Relaxed point defects in Ge5TeSe4 (C2/m)

Each is one defect in a periodic cell, named by the atoms that it adds and removes. Nearby atoms may have rearranged, and its site needn't be the most stable one. Unless it was free, the lattice is the bulk crystal's, which may come from another functional.

Se in place of one Ge atom (Ge24Se21Te5, charge +2), loosely relaxed in r2SCAN:
50
Lattice="-4.8551 0 8.6119 -6.6722 10.0706 0.0012 -6.6722 -10.0706 0.0012" pbc="T T T"
Ge -6.619 -6.154 0.041
Ge -6.607 -2.134 0.012
Ge -13.265 -0.086 0.024
Ge -6.619 5.879 0.038
Ge -6.611 1.928 0.06
Se -8.558 -3.886 0.826
Se -1.896 -1.9 0.777
Se -8.557 0.114 0.85
Se -8.564 4.122 0.835
Se -8.532 -7.914 0.862
Ge -10.301 -2.151 1.58
Ge -3.589 -0.247 1.664
Ge -10.26 1.827 1.659
Ge -3.55 3.894 1.66
Ge -10.247 5.884 1.672
Se -12.21 0.085 2.437
Se -5.517 -5.885 2.506
Se -12.168 -3.891 2.513
Se -5.537 -1.888 2.493
Se -5.529 2.176 2.537
Ge -13.816 -2.126 3.434
Ge -7.086 -0.004 3.415
Ge -7.122 3.974 3.411
Ge -7.102 -4.145 3.46
Ge -13.79 1.91 3.465
Te -9.107 -1.931 4.224
Te -9.155 -9.97 4.328
Te -9.159 -5.959 4.276
Te -9.105 2.123 4.288
Te -9.195 6.118 4.29
Se -10.675 -0.184 5.25
Ge -10.933 -8.123 5.314
Ge -10.943 -4.108 5.277
Ge -10.973 3.935 5.337
Ge -10.95 7.982 5.261
Se -6.163 -3.911 6.009
Se -12.969 -2.022 6.019
Se -6.195 0.136 6.005
Se -12.838 2.073 6.029
Se -6.154 4.192 5.976
Ge -14.432 -4.122 6.925
Ge -7.789 -2.157 6.939
Ge -14.482 -0.165 6.945
Ge -14.455 3.854 6.934
Ge -7.76 1.904 6.979
Se -9.807 -7.919 7.72
Se -9.819 -3.881 7.696
Se -9.859 4.119 7.72
Se -9.834 8.192 7.708
Se -9.633 0.156 7.947

Se in place of one Ge atom (Ge24Se21Te5, charge +1, atomic moments summing to 0.7 μB), loosely relaxed in r2SCAN:
50
Lattice="-4.8551 0 8.6119 -6.6722 10.0706 0.0012 -6.6722 -10.0706 0.0012" pbc="T T T"
Ge -6.611 -6.145 0.014
Ge -6.599 -2.12 0.008
Ge -6.608 5.905 0.022
Ge -6.561 1.912 0.071
Se -8.552 -3.878 0.838
Se -1.901 -1.898 0.814
Se -8.541 -7.921 0.895
Se -8.543 0.123 0.874
Se -8.563 4.121 0.882
Ge -10.285 -2.147 1.59
Ge -10.249 1.84 1.641
Ge -3.583 -0.164 1.661
Ge -3.555 3.903 1.672
Ge -10.239 5.898 1.674
Se -12.264 0.101 2.352
Se -5.511 -5.888 2.525
Se -5.526 -1.887 2.523
Se -5.514 6.164 2.513
Se -5.506 2.179 2.561
Ge -7.084 -4.14 3.443
Ge -13.823 -2.114 3.417
Ge -7.097 -0.03 3.407
Ge -13.816 1.898 3.407
Ge -7.116 3.969 3.395
Te -9.101 -1.972 4.216
Te -9.149 -5.961 4.301
Te -9.135 2.092 4.302
Te -9.185 6.113 4.298
Te -9.128 -9.987 4.364
Se -10.707 -0.188 5.119
Ge -10.916 -8.13 5.308
Ge -10.96 -4.117 5.285
Ge -10.987 3.93 5.334
Ge -10.96 7.984 5.259
Se -12.831 -5.89 6.017
Se -6.184 -3.922 6.023
Se -12.92 -1.995 6.032
Se -6.224 0.125 5.99
Se -12.833 2.073 6.051
Ge -14.426 -4.114 6.928
Ge -7.794 -2.144 6.936
Ge -14.462 -0.156 6.93
Ge -14.436 3.852 6.932
Ge -7.798 1.871 6.976
Se -9.803 -7.911 7.725
Se -9.829 -3.889 7.703
Se -9.84 4.137 7.728
Se -9.839 8.17 7.704
Se -9.644 0.165 7.978
Ge -11.48 9.97 8.602

Te in place of one Ge atom (Ge24Se20Te6, charge +2), relaxed in r2SCAN:
50
Lattice="-4.8551 0 8.6119 -6.6722 10.0706 0.0012 -6.6722 -10.0706 0.0012" pbc="T T T"
Se -8.409 -8.204 0.904
Se -8.366 -4.18 0.89
Se -8.385 3.898 0.92
Se -8.383 7.903 0.911
Se -8.362 -0.112 0.977
Ge -3.753 0.2 1.582
Ge -3.732 -3.89 1.674
Ge -10.382 -1.854 1.686
Ge -10.352 2.154 1.739
Ge -3.708 4.178 1.658
Se -12.011 -4.138 2.603
Se -5.364 -2.152 2.582
Se -12.011 -0.106 2.584
Se -5.355 1.896 2.586
Se -12.027 3.89 2.61
Ge -7.251 -7.98 3.321
Ge -7.234 -3.959 3.3
Ge -13.888 -1.974 3.313
Ge -7.246 4.117 3.326
Ge -7.234 0.066 3.36
Te -2.458 -0.122 4.162
Te -9.053 -6.137 4.338
Te -9.043 -2.113 4.321
Te -9.022 1.924 4.334
Te -9.028 5.972 4.317
Ge -11.05 -3.974 5.145
Ge -11.035 0.077 5.126
Ge -11.082 4.138 5.147
Ge -4.447 -1.97 5.187
Ge -4.415 2.105 5.171
Se -12.584 2.01 6.035
Se -12.729 -2.117 6.116
Se -6.042 -0.147 6.117
Se -6.045 3.901 6.094
Se -12.716 5.899 6.119
Ge -14.612 -3.873 6.924
Ge -7.952 -1.856 6.937
Te -14.648 0.169 6.867
Ge -7.96 -5.865 6.951
Ge -7.941 2.188 6.965
Se -9.67 -0.116 7.74
Se -9.664 -4.133 7.779
Se -16.374 1.891 7.797
Se -9.644 3.921 7.79
Se -9.724 7.895 7.776
Ge -11.582 -5.892 8.527
Ge -11.586 -1.885 8.587
Ge -4.987 0.05 8.596
Ge -11.555 2.177 8.607
Ge -11.612 6.13 8.579

Te in place of one Ge atom (Ge24Se20Te6, charge +1, atomic moments summing to 0.6 μB), relaxed in r2SCAN:
50
Lattice="-4.8551 0 8.6119 -6.6722 10.0706 0.0012 -6.6722 -10.0706 0.0012" pbc="T T T"
Ge -6.724 -1.908 0.003
Ge -6.693 2.161 0.012
Se -8.424 -8.168 0.919
Se -8.455 -4.112 0.938
Se -8.389 3.9 0.91
Se -8.394 7.901 0.915
Se -8.361 -0.131 0.951
Ge -3.77 0.177 1.596
Ge -10.347 -5.849 1.67
Ge -3.712 -3.885 1.67
Ge -10.329 -1.921 1.663
Ge -10.436 2.177 1.669
Se -12.015 -4.14 2.613
Se -5.356 -2.139 2.566
Se -12.012 -0.119 2.578
Se -5.373 1.888 2.577
Se -12.05 3.906 2.599
Ge -7.237 -7.983 3.321
Ge -7.287 -3.958 3.277
Ge -13.863 -1.976 3.302
Ge -7.247 4.107 3.319
Ge -7.233 0.073 3.368
Te -9.095 9.948 4.194
Te -9.045 -6.145 4.32
Te -9.053 -2.113 4.34
Te -9.044 1.925 4.312
Te -9.038 5.956 4.324
Ge -11.031 0.05 5.089
Ge -11.044 -3.981 5.175
Ge -4.433 -1.968 5.198
Ge -4.409 2.117 5.207
Ge -11.062 4.156 5.188
Se -12.617 1.931 6.035
Se -12.672 -2.196 6.075
Se -6.037 -0.134 6.115
Se -6.048 3.887 6.087
Se -12.711 5.915 6.127
Te -14.552 0.107 6.84
Ge -7.967 -5.873 6.949
Ge -14.608 -3.885 6.942
Ge -7.956 2.173 6.938
Ge -7.927 -1.854 6.952
Se -9.657 -4.153 7.77
Se -9.666 -0.131 7.764
Se -9.66 3.914 7.758
Se -9.679 7.93 7.757
Se -9.872 -7.986 7.854
Ge -11.529 -5.986 8.523
Ge -11.612 -9.889 8.601
Ge -11.617 6.141 8.588

Ge in place of one Se atom (Ge26Se19Te5, charge -2), loosely relaxed in r2SCAN:
50
Lattice="-4.8551 0 8.6119 -6.6722 10.0706 0.0012 -6.6722 -10.0706 0.0012" pbc="T T T"
Ge -6.726 -5.977 0.009
Ge -6.682 5.997 0.007
Ge -13.292 0.018 0.143
Se -8.452 -8.084 0.883
Se -8.39 -4.108 0.881
Se -8.44 -0.022 0.889
Se -8.441 4.044 0.899
Se -8.445 8.054 0.899
Ge -3.726 0.038 1.614
Ge -3.666 -4.024 1.654
Ge -10.521 -1.793 1.717
Ge -10.485 1.947 1.699
Ge -3.699 4.073 1.663
Se -12.067 -4.037 2.533
Se -5.39 2.003 2.536
Se -12.059 4.021 2.538
Se -5.399 -2.028 2.562
Ge -12.106 0.022 2.563
Ge -13.798 -1.864 3.288
Ge -13.737 1.858 3.284
Ge -7.226 4.062 3.337
Ge -7.204 -4.013 3.358
Ge -7.178 0.008 3.415
Te -9.111 -6.04 4.331
Te -9.091 -2.023 4.299
Te -15.763 -0.003 4.317
Te -9.101 2 4.299
Te -9.082 6.044 4.313
Ge -11.093 -0.024 5.011
Ge -10.933 -4.12 5.228
Ge -10.971 4.047 5.225
Ge -4.28 1.985 5.26
Ge -10.961 8.032 5.256
Se -6.112 -4.041 6.078
Se -12.792 -1.996 6.105
Se -6.129 0.008 6.061
Se -12.774 2.01 6.074
Se -6.12 4.043 6.089
Ge -7.856 -2.015 6.94
Ge -14.509 -0.03 6.946
Ge -7.813 1.945 6.934
Ge -14.519 3.973 6.935
Ge -14.501 -4.028 6.952
Se -9.721 -4.027 7.718
Se -9.714 0.003 7.741
Se -16.369 1.989 7.709
Se -9.74 4.043 7.736
Se -9.722 8.07 7.727
Ge -11.556 -1.983 8.59
Ge -11.532 1.985 8.587

Ge in place of one Te atom (Ge26Se20Te4, charge -2), relaxed in r2SCAN:
50
Lattice="-4.8551 0 8.6119 -6.6722 10.0706 0.0012 -6.6722 -10.0706 0.0012" pbc="T T T"
Ge -6.684 -6.092 0.004
Ge -6.707 -1.975 0.008
Se -8.429 -8.09 0.871
Se -8.439 -4.044 0.874
Se -8.437 -0.001 0.866
Se -8.466 4.049 0.886
Se -8.461 8.075 0.886
Ge -10.421 -1.959 1.649
Ge -3.698 -4.08 1.672
Ge -10.413 2.023 1.652
Ge -3.743 4.138 1.657
Ge -3.569 0.005 1.879
Se -12.042 -4.052 2.491
Se -5.391 -2.003 2.537
Se -12.081 -0.001 2.518
Se -5.407 2.027 2.513
Se -12.073 4.027 2.533
Ge -7.229 0.017 3.295
Ge -7.189 -4.024 3.382
Ge -7.197 4.037 3.355
Ge -14.109 -1.769 3.477
Ge -14.064 1.864 3.474
Te -9.102 -6.035 4.292
Te -9.099 -2.003 4.29
Ge -2.426 0.005 4.298
Te -9.094 2.025 4.29
Te -9.093 6.053 4.294
Ge -4.097 1.76 5.141
Ge -10.806 8.198 5.145
Ge -11.017 4.014 5.229
Ge -10.996 -4.05 5.256
Ge -10.967 -0.021 5.316
Se -12.8 2.022 6.043
Se -6.118 -4.011 6.053
Se -12.785 -2.001 6.069
Se -6.106 0.015 6.064
Se -6.144 4.07 6.092
Ge -14.629 -0.037 6.726
Ge -14.459 -4.148 6.943
Ge -14.502 4.066 6.932
Ge -7.792 -2.049 6.954
Ge -7.78 1.937 6.961
Se -9.728 -8.054 7.701
Se -9.715 -4.026 7.695
Se -9.746 0.021 7.721
Se -9.745 4.066 7.71
Se -9.756 8.115 7.709
Ge -4.855 -0.004 8.608
Ge -11.495 1.957 8.606
Ge -11.511 6.064 8.605
